Relaxed structures from a DFT study of a vacancy of O next to a vacancy of Zn in ZnO (P63mc)

They can include metastable forms and reference structures, such as a clean host or a free molecule. Learned potentials proposed many of the starting structures, and made any amorphous part.

A periodic cell (149 O and 149 Zn atoms), relaxed in r2SCAN:
298
Lattice="16.1778 0 0 -8.0889 14.0103 0 0 0 15.6339" pbc="T T T"
Zn 6.524 1.867 0.003
Zn 1.568 4.663 0.011
Zn 4.874 4.73 0.005
Zn 8.089 4.673 0.001
Zn 3.229 7.485 0.003
Zn 6.471 7.472 0.005
Zn 9.704 7.47 0.001
Zn -4.826 10.228 0.003
Zn 8.047 10.226 0.005
Zn -1.604 10.265 0
Zn 4.839 10.273 0.003
Zn -3.219 13.066 0.033
Zn 0.014 13.068 0
Zn 6.452 13.123 0.011
Zn 3.574 2.095 0.158
Zn -6.499 12.669 0.158
O 3.262 1.861 2.01
O 6.458 1.863 1.976
O 9.691 1.872 1.975
O 12.926 1.87 1.972
O -1.628 4.683 1.972
O 1.635 4.683 1.989
O 4.845 4.661 1.979
O 8.078 4.671 1.977
O 11.312 4.677 1.972
O -3.247 7.483 1.975
O -0.002 7.478 1.966
O 3.242 7.476 1.981
O 6.471 7.472 1.981
O 9.7 7.481 1.977
O -4.856 10.288 1.976
O -1.623 10.278 1.977
O 1.615 10.275 1.974
O 4.853 10.266 1.981
O 8.092 10.286 1.979
O -6.452 13.056 2.01
O -3.235 13.075 2
O -0.005 13.078 1.977
O 3.229 13.075 1.966
O 6.468 13.055 1.989
O 0.023 1.855 2.183
Zn 14.58 0.954 2.543
Zn -0.008 3.708 2.543
Zn 1.6 0.944 2.614
Zn 8.091 0.933 2.61
Zn 11.324 0.937 2.585
Zn 6.469 3.736 2.612
Zn 9.706 3.738 2.6
Zn 12.944 3.734 2.581
Zn -1.62 6.537 2.585
Zn 1.612 6.547 2.597
Zn 4.85 6.54 2.61
Zn 8.089 6.538 2.609
Zn 11.322 6.538 2.6
Zn -3.234 9.338 2.61
Zn 0 9.337 2.598
Zn 3.231 9.342 2.606
Zn 6.468 9.342 2.61
Zn 9.706 9.342 2.612
Zn -1.604 12.134 2.619
Zn 1.62 12.143 2.598
Zn 4.843 12.143 2.597
Zn 4.88 0.913 2.673
Zn 3.216 3.762 2.657
Zn -4.822 12.129 2.673
Zn 8.056 12.146 2.657
O 1.659 0.91 4.617
O 4.862 0.932 4.629
O 8.082 0.933 4.585
O 11.308 0.931 4.568
O 14.538 0.919 4.582
O 3.244 3.73 4.617
O 6.471 3.735 4.586
O 9.698 3.738 4.578
O 12.929 3.743 4.566
O 0.002 3.762 4.582
O 4.856 6.536 4.585
O 8.087 6.539 4.585
O 11.318 6.544 4.578
O -1.624 6.553 4.568
O 1.622 6.55 4.577
O -3.239 9.346 4.585
O -0.003 9.346 4.576
O 3.233 9.341 4.583
O 6.474 9.339 4.585
O 9.707 9.341 4.586
O -4.847 12.136 4.629
O -1.619 12.143 4.593
O 1.612 12.141 4.576
O 4.845 12.132 4.577
O 8.098 12.137 4.617
Zn -0.002 1.869 5.117
Zn 6.484 1.876 5.234
Zn 9.706 1.871 5.203
Zn 12.936 1.87 5.172
Zn -1.622 4.674 5.171
Zn 1.606 4.68 5.197
Zn 4.861 4.675 5.224
Zn 8.09 4.672 5.214
Zn 11.321 4.672 5.197
Zn -3.238 7.471 5.203
Zn -0.004 7.473 5.195
Zn 3.235 7.475 5.208
Zn 6.471 7.472 5.215
Zn 9.705 7.47 5.214
Zn -4.854 10.258 5.234
Zn -1.616 10.27 5.215
Zn 1.616 10.275 5.206
Zn 4.85 10.273 5.208
Zn 8.088 10.264 5.224
Zn -3.225 13.07 5.247
Zn 0.005 13.077 5.215
Zn 3.233 13.079 5.195
Zn 6.456 13.081 5.197
Zn 3.235 1.866 5.255
Zn -6.47 13.077 5.255
O 0.009 1.863 7.148
O 3.238 1.866 7.239
O 6.476 1.871 7.209
O 9.701 1.871 7.182
O 12.927 1.874 7.157
O -1.631 4.68 7.157
O 1.626 4.682 7.178
O 4.862 4.674 7.199
O 8.086 4.672 7.191
O 11.314 4.676 7.176
O -3.241 7.476 7.182
O -0.003 7.477 7.174
O 3.238 7.475 7.185
O 6.472 7.471 7.192
O 9.704 7.473 7.191
O -4.854 10.268 7.209
O -1.619 10.273 7.193
O 1.615 10.275 7.185
O 4.852 10.27 7.185
O 8.089 10.264 7.199
O -6.468 13.075 7.239
O -3.229 13.072 7.22
O 0 13.077 7.193
O 3.23 13.076 7.174
O 6.465 13.063 7.178
Zn 14.552 0.939 7.744
Zn -0.009 3.74 7.744
Zn 1.6 0.944 7.831
Zn 4.866 0.932 7.83
Zn 8.098 0.933 7.825
Zn 11.324 0.935 7.797
Zn 6.476 3.741 7.83
Zn 9.708 3.736 7.813
Zn 12.938 3.738 7.784
Zn 3.234 3.755 7.808
Zn -1.619 6.538 7.797
Zn 1.613 6.547 7.804
Zn 4.851 6.545 7.819
Zn 8.089 6.538 7.819
Zn 11.325 6.536 7.813
Zn -3.23 9.332 7.825
Zn 0.002 9.337 7.815
Zn 3.232 9.342 7.813
Zn 6.464 9.339 7.819
Zn 9.705 9.333 7.83
Zn -4.845 12.132 7.83
Zn -1.604 12.134 7.829
Zn 1.622 12.142 7.815
Zn 4.843 12.142 7.804
Zn 8.072 12.134 7.808
O 14.536 0.928 9.728
O -0.007 3.759 9.728
O 4.871 0.928 9.815
O 8.094 0.932 9.803
O 11.317 0.929 9.772
O 6.471 3.738 9.808
O 9.705 3.737 9.791
O 12.937 3.739 9.76
O 3.24 3.753 9.791
O -1.618 6.546 9.772
O 1.614 6.548 9.779
O 4.85 6.544 9.797
O 8.088 6.538 9.798
O 11.323 6.539 9.791
O -3.231 9.336 9.803
O 0.002 9.339 9.792
O 3.233 9.341 9.79
O 6.464 9.339 9.797
O 9.705 9.339 9.808
O -4.84 12.13 9.815
O -1.61 12.137 9.806
O 1.62 12.141 9.792
O 4.843 12.14 9.779
O 8.076 12.13 9.791
O 1.614 0.936 9.857
Zn -0.073 1.91 10.327
Zn 3.274 1.898 10.369
Zn 6.492 1.873 10.433
Zn 9.719 1.869 10.421
Zn 12.933 1.872 10.394
Zn -1.626 4.675 10.394
Zn 1.598 4.68 10.396
Zn 4.858 4.684 10.426
Zn 8.096 4.671 10.427
Zn 11.331 4.666 10.416
Zn -3.231 7.461 10.421
Zn -0.004 7.468 10.422
Zn 3.226 7.475 10.42
Zn 6.47 7.472 10.42
Zn 9.709 7.465 10.427
Zn -4.848 10.254 10.433
Zn -1.61 10.266 10.427
Zn 1.618 10.274 10.421
Zn 4.845 10.281 10.42
Zn 8.079 10.263 10.426
Zn -6.478 13.028 10.369
Zn -3.22 13.067 10.43
Zn 0.011 13.073 10.427
Zn 3.236 13.082 10.422
Zn 6.453 13.088 10.396
O -0.043 1.893 12.32
O 3.241 1.873 12.405
O 6.473 1.868 12.415
O 9.713 1.869 12.396
O 12.938 1.879 12.355
O -1.63 4.668 12.355
O 1.615 4.666 12.36
O 4.854 4.671 12.406
O 8.088 4.67 12.405
O 11.321 4.672 12.391
O -3.234 7.466 12.396
O -0.004 7.464 12.396
O 3.226 7.472 12.395
O 6.472 7.472 12.398
O 9.706 7.473 12.405
O -4.852 10.272 12.415
O -1.615 10.273 12.405
O 1.614 10.276 12.398
O 4.849 10.282 12.395
O 8.088 10.273 12.406
O -6.473 13.068 12.405
O -3.234 13.075 12.414
O 0.002 13.074 12.405
O 3.24 13.084 12.396
O 6.473 13.081 12.36
Zn 1.575 0.958 12.532
Zn 4.865 0.929 13.017
Zn 8.109 0.932 13.022
Zn 11.35 0.946 13.036
Zn 6.473 3.742 13.031
Zn 9.715 3.735 13.026
Zn 12.95 3.731 13.022
Zn 3.215 3.767 13.008
Zn -1.615 6.51 13.036
Zn 1.608 6.52 13.033
Zn 4.845 6.55 13.016
Zn 8.088 6.538 13.027
Zn 11.329 6.531 13.027
Zn -3.224 9.324 13.022
Zn 0.006 9.327 13.028
Zn 3.233 9.341 13.024
Zn 6.457 9.341 13.016
Zn 9.702 9.335 13.031
Zn -4.844 12.134 13.017
Zn -1.605 12.135 13.034
Zn 1.632 12.143 13.028
Zn 8.052 12.144 13.008
Zn 4.864 12.16 13.033
Zn 14.552 0.949 13.067
Zn -0.017 3.735 13.067
O 14.457 0.855 14.948
O 0.017 3.864 14.948
O 4.848 0.925 15.008
O 8.096 0.925 15.001
O 11.313 0.945 15.004
O 6.457 3.731 15.015
O 9.694 3.742 15.004
O 12.924 3.746 14.993
O 3.246 3.766 14.992
O -1.633 6.542 15.004
O 8.084 6.541 15.006
O 11.313 6.546 15.004
O 1.639 6.556 15.003
O 4.855 6.56 14.995
O -3.225 9.338 15.001
O 0.002 9.336 15.005
O 3.231 9.342 14.999
O 6.452 9.327 14.995
O 9.703 9.355 15.015
O -1.622 12.145 15.013
O 1.623 12.142 15.005
O 4.848 12.115 15.003
O 8.068 12.117 14.992
O -4.848 12.151 15.008
Zn 9.723 1.873 15.631
Zn 13.007 1.869 15.618
Zn -1.586 4.613 15.618
Zn 11.327 4.668 15.627
Zn -0.004 7.447 15.615
Zn -3.232 7.455 15.631
Zn 1.618 10.274 15.629
Zn 3.255 13.092 15.615

A periodic cell (149 O and 149 Zn atoms, charge +2, net moment 2 μB), relaxed in HSEsol:
298
Lattice="16.0773 0 0 -8.0386 13.9233 0 0 0 15.5023" pbc="T T T"
Zn 9.65 1.858 -0.001
Zn 4.862 4.699 0
Zn -3.215 7.421 -0.001
Zn -0.002 7.436 -0.001
Zn 3.212 7.444 -0.001
Zn 8.007 10.147 0
Zn 4.805 10.203 -0.001
Zn -3.194 12.982 0.027
Zn 3.206 12.99 -0.001
Zn 12.795 1.904 0.05
Zn -1.683 4.674 0.05
Zn 1.663 4.686 0.063
Zn 6.419 12.924 0.063
Zn 3.585 2.072 0.17
Zn -6.433 12.566 0.17
O 6.414 1.85 1.955
O -0.002 1.857 1.985
O 3.224 1.854 1.998
O 9.643 1.856 1.957
O 12.854 1.859 1.978
O -1.615 4.646 1.978
O 1.609 4.641 1.987
O 4.806 4.629 1.956
O 8.03 4.64 1.954
O 11.251 4.642 1.957
O -3.218 7.428 1.957
O -0.003 7.426 1.957
O 3.211 7.423 1.957
O 6.427 7.428 1.956
O 9.643 7.433 1.954
O -4.827 10.227 1.955
O -1.612 10.211 1.957
O 1.606 10.211 1.956
O 4.823 10.215 1.957
O 8.04 10.23 1.956
O -6.425 12.988 1.998
O -3.219 12.997 1.978
O -0.003 12.997 1.957
O 3.214 12.997 1.957
O 6.431 12.993 1.987
Zn 4.844 0.907 2.649
Zn 8.039 0.927 2.585
Zn 11.245 0.923 2.597
Zn 1.556 0.957 2.579
Zn 14.502 0.96 2.575
Zn -0.012 3.668 2.575
Zn 6.429 3.712 2.584
Zn 9.641 3.714 2.581
Zn 12.851 3.718 2.607
Zn -1.609 6.507 2.597
Zn 1.6 6.511 2.599
Zn 4.82 6.5 2.584
Zn 8.037 6.498 2.578
Zn 11.25 6.5 2.581
Zn -3.215 9.281 2.585
Zn -0.001 9.284 2.582
Zn 3.213 9.283 2.582
Zn 6.427 9.283 2.584
Zn 9.645 9.283 2.584
Zn -4.795 12.058 2.649
Zn -1.596 12.06 2.59
Zn 1.605 12.066 2.582
Zn 4.808 12.066 2.599
Zn 3.206 3.735 2.652
Zn 8.014 12.063 2.652
O 8.033 0.93 4.543
O 6.427 3.712 4.542
O 9.642 3.714 4.541
O 4.821 6.495 4.542
O 8.036 6.499 4.538
O 11.25 6.5 4.541
O -3.22 9.285 4.543
O -0.002 9.284 4.541
O 3.215 9.282 4.542
O 6.432 9.284 4.542
O 9.644 9.285 4.542
O -1.609 12.067 4.548
O 1.605 12.067 4.541
O 1.614 0.924 4.558
O 4.82 0.929 4.589
O 11.248 0.927 4.552
O 14.467 0.929 4.559
O -0.002 3.714 4.559
O 3.215 3.707 4.591
O 12.855 3.716 4.559
O -1.61 6.502 4.552
O 1.607 6.501 4.554
O -4.825 12.068 4.589
O 4.82 12.065 4.554
O 8.042 12.069 4.591
Zn 3.206 1.849 5.208
Zn 0 1.856 5.173
Zn 6.441 1.865 5.18
Zn 9.642 1.86 5.166
Zn 12.857 1.856 5.165
Zn -1.61 4.644 5.165
Zn 1.594 4.649 5.176
Zn 4.833 4.647 5.179
Zn 8.037 4.644 5.162
Zn 11.244 4.646 5.167
Zn -3.221 7.427 5.166
Zn -0.003 7.432 5.169
Zn 3.217 7.429 5.167
Zn 6.43 7.426 5.162
Zn 9.642 7.424 5.162
Zn -4.826 10.197 5.18
Zn -1.608 10.207 5.166
Zn 1.607 10.21 5.161
Zn 4.821 10.207 5.167
Zn 8.037 10.198 5.179
Zn -6.43 13.006 5.208
Zn -3.204 12.988 5.194
Zn 0.002 12.996 5.166
Zn 3.208 12.994 5.169
Zn 6.417 13.002 5.176
O 6.436 1.861 7.14
O 9.643 1.859 7.129
O 12.855 1.859 7.132
O -1.615 4.645 7.132
O 1.607 4.649 7.141
O 4.83 4.645 7.139
O 8.037 4.643 7.126
O 11.247 4.645 7.13
O -3.22 7.427 7.129
O -0.002 7.428 7.131
O 3.217 7.427 7.129
O 6.431 7.425 7.125
O 9.644 7.426 7.126
O -4.825 10.203 7.14
O -1.609 10.209 7.129
O 1.606 10.211 7.125
O 4.822 10.208 7.129
O 8.038 10.202 7.139
O 0 12.996 7.129
O 3.212 12.995 7.131
O 6.424 12.991 7.141
O 0.008 1.851 7.164
O 3.209 1.851 7.181
O -6.43 13.002 7.181
O -3.21 12.991 7.151
Zn 4.841 0.924 7.747
Zn 8.044 0.925 7.749
Zn 11.246 0.927 7.741
Zn 14.452 0.925 7.73
Zn -0.006 3.729 7.73
Zn 3.219 3.731 7.738
Zn 9.642 3.715 7.744
Zn 12.852 3.718 7.738
Zn -1.611 6.504 7.741
Zn 1.607 6.511 7.745
Zn 4.824 6.505 7.747
Zn 8.038 6.497 7.742
Zn 11.25 6.499 7.744
Zn -3.211 9.278 7.749
Zn 0.001 9.285 7.744
Zn 3.211 9.284 7.743
Zn 6.425 9.276 7.747
Zn -4.811 12.053 7.747
Zn 1.605 12.064 7.744
Zn 4.811 12.06 7.745
Zn 8.025 12.054 7.738
Zn 1.606 0.928 7.797
Zn 6.438 3.717 7.754
Zn 9.645 9.273 7.754
Zn -1.596 12.059 7.752
O 4.847 0.919 9.72
O 8.044 0.924 9.715
O 11.246 0.924 9.71
O 14.446 0.918 9.712
O -0.004 3.738 9.711
O 3.221 3.735 9.714
O 6.432 3.713 9.721
O 9.644 3.713 9.711
O 12.857 3.715 9.71
O -1.609 6.506 9.71
O 1.607 6.508 9.713
O 4.822 6.504 9.713
O 8.038 6.497 9.709
O 11.252 6.499 9.711
O -3.209 9.279 9.715
O 0.001 9.283 9.71
O 3.212 9.284 9.709
O 6.424 9.279 9.713
O 9.646 9.28 9.721
O -4.804 12.05 9.72
O 8.022 12.05 9.714
O -1.6 12.062 9.717
O 1.607 12.065 9.71
O 4.813 12.062 9.713
O 1.612 0.925 9.829
Zn -0.058 1.889 10.235
Zn 3.284 1.895 10.271
Zn 6.455 1.861 10.331
Zn 9.646 1.86 10.323
Zn 12.834 1.864 10.311
Zn 8.042 4.645 10.328
Zn 11.246 4.645 10.322
Zn -1.628 4.66 10.311
Zn 1.612 4.663 10.31
Zn 4.839 4.659 10.328
Zn -3.219 7.424 10.323
Zn -0.003 7.433 10.325
Zn 3.216 7.434 10.323
Zn 6.434 7.423 10.323
Zn 9.644 7.42 10.328
Zn -4.816 10.187 10.331
Zn -1.602 10.206 10.327
Zn 1.606 10.211 10.323
Zn 4.816 10.205 10.323
Zn 8.031 10.186 10.328
Zn -6.43 12.915 10.271
Zn -3.198 12.984 10.328
Zn 0.006 12.991 10.327
Zn 3.207 12.993 10.325
Zn 6.414 12.979 10.31
O -0.021 1.868 12.271
O 3.237 1.871 12.296
O 6.436 1.858 12.303
O 9.651 1.86 12.292
O 12.861 1.863 12.29
O -1.614 4.638 12.29
O 1.608 4.637 12.292
O 4.827 4.645 12.3
O 8.038 4.642 12.297
O 11.25 4.643 12.292
O -3.217 7.419 12.292
O -0.002 7.421 12.296
O 3.212 7.425 12.293
O 6.433 7.424 12.29
O 9.644 7.425 12.297
O -4.822 10.204 12.303
O -1.606 10.21 12.295
O 1.606 10.211 12.29
O 4.821 10.213 12.293
O 8.037 10.204 12.3
O -6.434 12.968 12.295
O -3.217 12.995 12.302
O 0 12.993 12.295
O 3.218 12.998 12.296
O 6.434 12.996 12.292
Zn 1.614 0.924 12.354
Zn 14.459 0.928 12.829
Zn -0.006 3.721 12.829
Zn 4.847 0.919 12.9
Zn 8.051 0.923 12.899
Zn 11.247 0.928 12.904
Zn 3.224 3.737 12.896
Zn 6.438 3.716 12.909
Zn 9.644 3.715 12.907
Zn 12.847 3.721 12.906
Zn -1.611 6.503 12.904
Zn 1.608 6.508 12.904
Zn 4.824 6.51 12.899
Zn 8.038 6.497 12.909
Zn 11.251 6.498 12.907
Zn -3.205 9.273 12.899
Zn 0.003 9.282 12.905
Zn 3.211 9.284 12.903
Zn 6.42 9.274 12.899
Zn 9.646 9.273 12.909
Zn -4.804 12.05 12.9
Zn 8.021 12.046 12.896
Zn -1.598 12.061 12.91
Zn 1.609 12.064 12.905
Zn 4.814 12.061 12.904
O 14.272 0.814 14.803
O 0 3.94 14.804
O 4.832 0.917 14.876
O 8.06 0.914 14.868
O 11.264 0.926 14.875
O 3.216 3.729 14.874
O 6.419 3.703 14.883
O 9.641 3.709 14.875
O 12.854 3.717 14.877
O -1.602 6.489 14.875
O 1.606 6.492 14.876
O 4.815 6.517 14.868
O 8.035 6.499 14.877
O 11.255 6.503 14.875
O -3.193 9.27 14.868
O 0.003 9.278 14.872
O 3.208 9.286 14.87
O 6.41 9.279 14.868
O 9.649 9.296 14.883
O -4.81 12.063 14.876
O -1.611 12.068 14.878
O 1.612 12.065 14.872
O 4.826 12.07 14.876
O 8.024 12.058 14.874
Zn 6.497 1.85 15.5
Zn 8.04 4.643 15.496
Zn 11.231 4.654 15.5
Zn 6.43 7.426 15.498
Zn 9.644 7.423 15.496
Zn -4.785 10.155 15.5
Zn -1.594 10.209 15.499
Zn 1.604 10.212 15.498
Zn 0.008 12.983 15.498

A periodic cell (149 O and 149 Zn atoms, charge +1, net moment 1 μB), relaxed in HSEsol:
298
Lattice="16.0773 0 0 -8.0386 13.9233 0 0 0 15.5023" pbc="T T T"
Zn 6.496 1.848 0.001
Zn -1.692 4.655 0.038
Zn 4.856 4.695 0.005
Zn -0.005 7.431 0
Zn 3.209 7.443 0.002
Zn 6.426 7.423 -0.001
Zn -1.594 10.208 -0.001
Zn -3.197 12.98 0.029
Zn 6.424 13.059 0.004
Zn 1.657 4.678 0.066
Zn 3.581 2.068 0.174
Zn -6.454 12.579 0.159
O 3.213 12.995 1.949
O 3.24 1.854 2.005
O 6.417 1.85 1.959
O 9.637 1.86 1.959
O 12.855 1.863 1.961
O 4.806 4.629 1.962
O 8.027 4.64 1.959
O 11.248 4.646 1.957
O -1.612 4.654 1.972
O 1.618 4.651 1.991
O -3.219 7.43 1.958
O -0.002 7.428 1.96
O 3.213 7.423 1.961
O 6.426 7.423 1.96
O 9.641 7.432 1.958
O -4.824 10.223 1.957
O -1.611 10.21 1.961
O 1.606 10.209 1.958
O 4.823 10.207 1.959
O 8.041 10.224 1.958
O -6.414 12.984 1.993
O -3.215 12.994 1.982
O -0.003 12.996 1.959
O 6.436 12.99 1.969
O 0.033 1.874 2.093
Zn 14.511 0.963 2.521
Zn 1.578 0.946 2.597
Zn 8.044 0.926 2.584
Zn 11.259 0.93 2.565
Zn -0.01 3.688 2.587
Zn 6.428 3.711 2.588
Zn 9.643 3.714 2.578
Zn 12.855 3.706 2.581
Zn -1.611 6.506 2.593
Zn 1.601 6.516 2.603
Zn 4.819 6.499 2.588
Zn 8.037 6.497 2.581
Zn 11.25 6.498 2.579
Zn -3.215 9.281 2.587
Zn 0.001 9.285 2.583
Zn 3.215 9.286 2.581
Zn 6.427 9.283 2.581
Zn 9.644 9.284 2.583
Zn -4.795 12.055 2.646
Zn -1.593 12.059 2.592
Zn 1.613 12.069 2.573
Zn 4.821 12.074 2.567
Zn 8.006 12.07 2.629
Zn 4.852 0.904 2.654
Zn 3.203 3.732 2.657
O 8.033 0.928 4.545
O 11.245 0.928 4.532
O 14.465 0.926 4.54
O 6.427 3.712 4.548
O 9.639 3.716 4.54
O 12.855 3.722 4.543
O 4.822 6.494 4.547
O 8.035 6.498 4.543
O 11.25 6.503 4.542
O -3.218 9.286 4.547
O -0.001 9.284 4.545
O 3.215 9.281 4.543
O 6.433 9.28 4.542
O 9.647 9.282 4.543
O 1.604 12.066 4.537
O 4.82 12.061 4.534
O 1.637 0.914 4.58
O 4.828 0.927 4.596
O 0.001 3.736 4.578
O 3.218 3.709 4.597
O -1.611 6.509 4.551
O 1.61 6.506 4.559
O -4.819 12.063 4.589
O -1.608 12.066 4.552
O 8.048 12.065 4.576
Zn 0.001 1.855 5.125
Zn 12.861 1.855 5.132
Zn 3.215 12.997 5.147
Zn 6.419 13.005 5.145
Zn 3.214 1.85 5.218
Zn 6.445 1.864 5.187
Zn 9.648 1.858 5.156
Zn -1.617 4.647 5.161
Zn 4.834 4.648 5.186
Zn 8.039 4.643 5.165
Zn 11.247 4.644 5.159
Zn 1.6 4.654 5.185
Zn -3.222 7.427 5.167
Zn -0.003 7.431 5.171
Zn 3.219 7.432 5.172
Zn 6.43 7.426 5.165
Zn 9.643 7.424 5.164
Zn -4.826 10.195 5.183
Zn -1.607 10.207 5.17
Zn 1.609 10.213 5.161
Zn 4.822 10.212 5.157
Zn 8.038 10.201 5.172
Zn -6.429 12.997 5.206
Zn -3.203 12.986 5.198
Zn 0.006 12.995 5.166
O 0.011 1.853 7.131
O 6.437 1.86 7.147
O 9.642 1.859 7.12
O 12.851 1.862 7.104
O -1.618 4.649 7.129
O 4.831 4.645 7.146
O 8.036 4.642 7.129
O 11.245 4.646 7.123
O 1.613 4.652 7.149
O -3.221 7.428 7.131
O -0.002 7.43 7.134
O 3.217 7.428 7.135
O 6.43 7.424 7.129
O 9.643 7.425 7.128
O -4.824 10.202 7.143
O -1.609 10.209 7.134
O 1.607 10.211 7.126
O 4.822 10.207 7.121
O 8.039 10.2 7.133
O 0.001 12.996 7.13
O 3.212 12.994 7.112
O 6.425 12.986 7.114
O 3.216 1.853 7.19
O -6.428 12.996 7.179
O -3.208 12.99 7.156
Zn 11.252 0.927 7.726
Zn 14.455 0.926 7.691
Zn -0.009 3.721 7.714
Zn 3.219 3.73 7.75
Zn 9.645 3.712 7.742
Zn 12.851 3.712 7.728
Zn -1.612 6.503 7.744
Zn 8.038 6.497 7.747
Zn 11.25 6.497 7.746
Zn 0.003 9.285 7.749
Zn 3.215 9.288 7.745
Zn 6.424 9.28 7.745
Zn 1.612 12.068 7.742
Zn 4.814 12.065 7.731
Zn 8.02 12.056 7.731
Zn 1.598 0.93 7.781
Zn 4.842 0.922 7.757
Zn 8.049 0.926 7.751
Zn 6.438 3.716 7.761
Zn 1.606 6.512 7.753
Zn 4.824 6.505 7.753
Zn -3.211 9.278 7.755
Zn 9.643 9.274 7.756
Zn -4.813 12.053 7.753
Zn -1.593 12.06 7.757
O 4.844 0.919 9.73
O 8.045 0.924 9.717
O 11.246 0.923 9.69
O 14.443 0.918 9.662
O -0.008 3.736 9.693
O 3.219 3.731 9.724
O 6.431 3.712 9.727
O 9.643 3.712 9.708
O 12.854 3.714 9.695
O -1.61 6.507 9.712
O 1.606 6.507 9.72
O 4.821 6.503 9.719
O 8.037 6.496 9.713
O 11.25 6.497 9.712
O -3.211 9.279 9.721
O 0.002 9.284 9.714
O 3.213 9.284 9.71
O 6.423 9.279 9.711
O 9.645 9.28 9.722
O -4.806 12.05 9.725
O 8.022 12.05 9.702
O -1.599 12.062 9.722
O 1.61 12.066 9.707
O 4.813 12.063 9.694
O 1.607 0.924 9.805
Zn -0.074 1.883 10.233
Zn 3.268 1.885 10.276
Zn 6.455 1.858 10.338
Zn 9.656 1.856 10.325
Zn 12.845 1.855 10.306
Zn 8.045 4.643 10.332
Zn 11.25 4.639 10.324
Zn -1.63 4.652 10.307
Zn 1.601 4.655 10.312
Zn 4.836 4.656 10.335
Zn -3.221 7.421 10.329
Zn -0.005 7.432 10.331
Zn 3.214 7.436 10.33
Zn 6.433 7.427 10.327
Zn 9.644 7.42 10.333
Zn -4.819 10.188 10.338
Zn -1.602 10.206 10.333
Zn 1.609 10.214 10.328
Zn 4.818 10.216 10.325
Zn 8.028 10.194 10.329
Zn -6.437 12.923 10.27
Zn -3.2 12.983 10.335
Zn 0.011 12.992 10.331
Zn 3.216 12.998 10.326
Zn 6.412 12.995 10.305
O -0.034 1.872 12.235
O 3.224 1.861 12.301
O 6.434 1.854 12.308
O 9.653 1.857 12.289
O 12.859 1.865 12.258
O -1.619 4.64 12.281
O 1.599 4.633 12.291
O 4.822 4.641 12.307
O 8.035 4.64 12.299
O 11.249 4.643 12.29
O -3.219 7.42 12.297
O -0.005 7.422 12.3
O 3.209 7.426 12.298
O 6.43 7.423 12.293
O 9.643 7.425 12.301
O -4.824 10.204 12.308
O -1.607 10.21 12.3
O 1.606 10.212 12.293
O 4.82 10.217 12.29
O 8.036 10.204 12.297
O -6.434 12.97 12.292
O -3.217 12.992 12.307
O 0.002 12.992 12.297
O 3.222 13 12.29
O 6.436 12.995 12.26
Zn 1.583 0.927 12.375
Zn -0.02 3.7 12.833
Zn 4.84 0.918 12.902
Zn 8.059 0.924 12.905
Zn 11.271 0.934 12.918
Zn 14.446 0.922 12.948
Zn 3.213 3.73 12.895
Zn 6.436 3.714 12.914
Zn 9.647 3.709 12.909
Zn 12.849 3.7 12.906
Zn -1.614 6.494 12.908
Zn 1.604 6.501 12.906
Zn 4.821 6.509 12.903
Zn 8.036 6.496 12.913
Zn 11.25 6.491 12.913
Zn -3.208 9.273 12.906
Zn 0.005 9.283 12.911
Zn 3.216 9.29 12.908
Zn 6.418 9.28 12.901
Zn 9.64 9.276 12.916
Zn -4.812 12.053 12.904
Zn -1.595 12.062 12.916
Zn 1.621 12.07 12.911
Zn 4.831 12.079 12.918
Zn 8.005 12.058 12.897
O 14.403 0.891 14.827
O 0.001 3.952 14.792
O 4.829 0.916 14.879
O 8.054 0.916 14.871
O 11.25 0.937 14.875
O 3.212 3.725 14.875
O 6.413 3.702 14.887
O 9.63 3.713 14.874
O 12.843 3.718 14.871
O -1.605 6.489 14.878
O 1.603 6.488 14.879
O 4.811 6.511 14.872
O 8.03 6.497 14.88
O 11.249 6.5 14.879
O -3.197 9.272 14.874
O 0.005 9.278 14.877
O 3.208 9.28 14.873
O 6.407 9.267 14.867
O 9.643 9.294 14.887
O 8.019 12.044 14.867
O -4.815 12.068 14.882
O -1.609 12.068 14.884
O 1.616 12.066 14.875
O 4.831 12.055 14.877
Zn 12.914 1.842 15.493
Zn 9.665 1.856 15.498
Zn 8.036 4.641 15.499
Zn 11.236 4.636 15.497
Zn -3.22 7.416 15.5
Zn 9.641 7.421 15.498
Zn -4.794 10.159 15.5
Zn 1.61 10.217 15.498
Zn 4.811 10.217 15.498
Zn 7.994 10.161 15.5
Zn 0.016 12.986 15.498
Zn 3.234 13.007 15.483
